Relaxed crystal structures

Co4AlGe3 (R3), relaxed in r2SCAN:
{"group": "R3", "cell": {"a": 6.46, "c": 8.062}, "sites": [["Co", "3a", 0, 0, 0], ["Co", "9b", 0.0146, 0.2581, 0.477], ["Al", "3a", 0, 0, 0.7009], ["Ge", "9b", 0.0985, 0.7114, 0.9111]]}

Co4AlGe3 (R3), relaxed in PBEsol:
{"group": "R3", "cell": {"a": 6.41, "c": 7.983}, "sites": [["Co", "3a", 0, 0, 0], ["Co", "9b", 0.0165, 0.2595, 0.4733], ["Al", "3a", 0, 0, 0.6979], ["Ge", "9b", 0.0991, 0.7121, 0.9089]]}

Ru4AlGe3 (P4/mmm), relaxed in r2SCAN:
{"group": "P4/mmm", "cell": {"a": 3.001, "c": 11.982}, "sites": [["Ru", "2g", 0, 0, 0.1278], ["Ru", "2g", 0, 0, 0.3752], ["Al", "1c", 0.5, 0.5, 0], ["Ge", "1d", 0.5, 0.5, 0.5], ["Ge", "2h", 0.5, 0.5, 0.2447]]}

Ru4AlGe3 (R3), relaxed in r2SCAN:
{"group": "R3", "cell": {"a": 6.804, "c": 8.42}, "sites": [["Ru", "3a", 0, 0, 0], ["Ru", "9b", 0.0091, 0.2569, 0.4869], ["Al", "3a", 0, 0, 0.7065], ["Ge", "9b", 0.0999, 0.7127, 0.92]]}

Rh4AlGe3 (R3), relaxed in r2SCAN:
{"group": "R3", "cell": {"a": 6.809, "c": 8.434}, "sites": [["Rh", "3a", 0, 0, 0], ["Rh", "9b", 0.0162, 0.2603, 0.4774], ["Al", "3a", 0, 0, 0.6998], ["Ge", "9b", 0.0985, 0.7133, 0.913]]}

Th4Ge3Sb (Cmmm), relaxed in r2SCAN:
{"group": "Cmmm", "cell": {"a": 8.744, "b": 12.342, "c": 4.355}, "sites": [["Th", "4g", 0.2627, 0, 0], ["Th", "4j", 0, 0.256, 0.5], ["Ge", "2c", 0.5, 0, 0.5], ["Ge", "4e", 0.25, 0.25, 0], ["Sb", "2d", 0, 0, 0.5]]}

La4Ge3Sb (Cmmm), relaxed in r2SCAN:
{"group": "Cmmm", "cell": {"a": 9.039, "b": 12.649, "c": 4.452}, "sites": [["La", "4g", 0.258, 0, 0], ["La", "4j", 0, 0.2538, 0.5], ["Ge", "2c", 0.5, 0, 0.5], ["Ge", "4e", 0.25, 0.25, 0], ["Sb", "2d", 0, 0, 0.5]]}

Ta4NbGe3 (I4/mcm), relaxed in r2SCAN:
{"group": "I4/mcm", "cell": {"a": 10.131, "c": 5.138}, "sites": [["Ta", "16k", 0.0747, 0.2225, 0], ["Nb", "4b", 0, 0.5, 0.25], ["Ge", "4a", 0, 0, 0.25], ["Ge", "8h", 0.1668, 0.6668, 0]]}

Ta4NbGe3 (I4/mcm), relaxed in r2SCAN:
{"group": "I4/mcm", "cell": {"a": 6.632, "c": 12.049}, "sites": [["Ta", "16l", 0.1606, 0.6606, 0.1545], ["Nb", "4c", 0, 0, 0], ["Ge", "4a", 0, 0, 0.25], ["Ge", "8h", 0.364, 0.864, 0]]}
